Relaxed surfaces of Al2P3S9 (C2)

Miller indices refer to the conventional cell with roughly a = 17.8 Å, b = 10.3 Å, c = 7.3 Å, beta = 105.6°. A slab's termination, or an adsorbate's site, needn't be the most stable one. Unless it was free, the lattice is the bulk crystal's, which may come from another functional.

A (001) slab (8 Al, 12 P and 36 S atoms), relaxed in r2SCAN+rVV10:
56
Lattice="10.1436 0 0 -5.0701 8.7856 0 0 0 23.5931" pbc="T T F"
S -0.083 5.649 6.945
S -1.797 8.698 6.949
S 1.701 8.657 6.939
S 8.279 2.738 6.983
S 1.641 2.908 6.997
S 5.112 8.574 6.996
S 5.079 2.773 7.085
S 3.275 5.662 7.085
S 6.677 5.784 7.084
P 3.255 1.838 7.504
P -1.745 4.67 7.492
P 3.378 7.71 7.497
Al 6.777 1.682 8.562
Al 1.484 4.742 8.57
Al 5.01 4.738 8.58
Al -3.364 7.798 8.573
P 3.374 1.771 9.668
P -1.746 4.81 9.655
P 3.253 7.645 9.661
S 6.678 3.694 10.07
S 3.272 3.821 10.072
S 5.081 6.709 10.071
S 1.698 0.815 10.21
S 8.339 0.792 10.192
S 5.115 0.904 10.152
S -0.083 3.825 10.195
S 1.638 6.571 10.158
S -1.857 6.744 10.152
S -0.181 1.764 13.435
S 3.316 1.943 13.441
S 1.608 4.679 13.401
S -3.355 7.608 13.441
S -0.124 7.724 13.383
S 3.375 7.686 13.398
S 6.763 1.805 13.521
S 4.951 4.692 13.524
S -1.783 4.815 13.522
P 4.937 0.868 13.925
P -0.058 3.699 13.932
P 5.058 6.738 13.938
Al 8.455 0.717 15.023
Al 3.159 3.771 15.031
Al 6.689 3.768 15.013
Al -1.688 6.83 15.02
P 5.055 0.799 16.09
P -0.064 3.84 16.096
P 4.936 6.67 16.101
S 8.357 2.727 16.508
S 4.953 2.846 16.508
S 6.762 5.735 16.509
S 3.323 5.6 16.61
S -0.183 5.774 16.597
S -1.692 8.638 16.644
S 4.953 8.598 16.648
S 1.718 8.722 16.596
S 1.593 2.861 16.654

A (001) slab (12 Al, 18 P and 54 S atoms), relaxed in r2SCAN+rVV10 with the first 28 atoms held:
84
Lattice="10.1436 0 0 -5.0701 8.7856 0 0 0 30.0109" pbc="T T F"
S -0.171 1.759 13.42
S 3.324 1.934 13.437
S 1.614 4.676 13.39
S -3.348 7.607 13.436
S -0.11 7.72 13.378
S 3.383 7.676 13.386
S 6.77 1.801 13.512
S 4.963 4.687 13.513
S -1.778 4.809 13.512
P 4.947 0.862 13.922
P -0.052 3.694 13.918
P 5.068 6.733 13.93
Al 8.465 0.712 14.998
Al 3.172 3.768 15.012
Al 6.697 3.762 15.005
Al -1.677 6.827 15.005
P 5.06 0.796 16.089
P -0.059 3.836 16.081
P 4.941 6.668 16.093
S 8.365 2.722 16.498
S 4.962 2.845 16.498
S 6.77 5.731 16.499
S 1.6 2.848 16.625
S 3.325 5.598 16.591
S -0.166 5.769 16.575
S -1.686 8.63 16.633
S 4.959 8.602 16.621
S 1.729 8.713 16.574
S -0.083 5.649 6.945
S -1.797 8.698 6.949
S 1.701 8.657 6.939
S 8.279 2.738 6.983
S 1.641 2.908 6.997
S 5.112 8.574 6.996
S 5.079 2.773 7.085
S 3.275 5.662 7.085
S 6.677 5.784 7.084
P 3.255 1.838 7.504
P -1.745 4.67 7.492
P 3.378 7.71 7.497
Al 6.777 1.682 8.562
Al 1.484 4.742 8.57
Al 5.01 4.738 8.58
Al -3.364 7.798 8.573
P 3.374 1.771 9.668
P -1.746 4.81 9.655
P 3.253 7.645 9.661
S 6.678 3.694 10.07
S 3.272 3.821 10.072
S 5.081 6.709 10.071
S 1.698 0.815 10.21
S 8.339 0.792 10.192
S 5.115 0.904 10.152
S -0.083 3.825 10.195
S 1.638 6.571 10.158
S -1.857 6.744 10.152
S 3.305 3.699 19.819
S 1.573 6.745 19.8
S 5.071 6.707 19.816
S 1.515 0.784 19.853
S 8.46 0.825 19.939
S 5.013 0.964 19.859
S 6.648 3.712 19.941
S -0.087 3.835 19.94
S -1.658 6.629 19.859
P 1.564 8.674 20.343
P 1.638 2.719 20.35
P 6.755 5.758 20.356
Al 4.856 2.791 21.449
Al 8.386 2.788 21.431
Al 0.008 5.851 21.438
Al 5.082 8.523 21.44
P 1.632 2.86 22.514
P 6.633 5.69 22.519
P 1.681 8.605 22.507
S -0.09 1.747 22.926
S 6.65 1.866 22.926
S -1.685 4.755 22.927
S 5.02 4.621 23.028
S 1.514 4.794 23.015
S 3.415 7.742 23.014
S 3.29 1.882 23.071
S -3.494 7.618 23.066
S 0.004 7.658 23.062
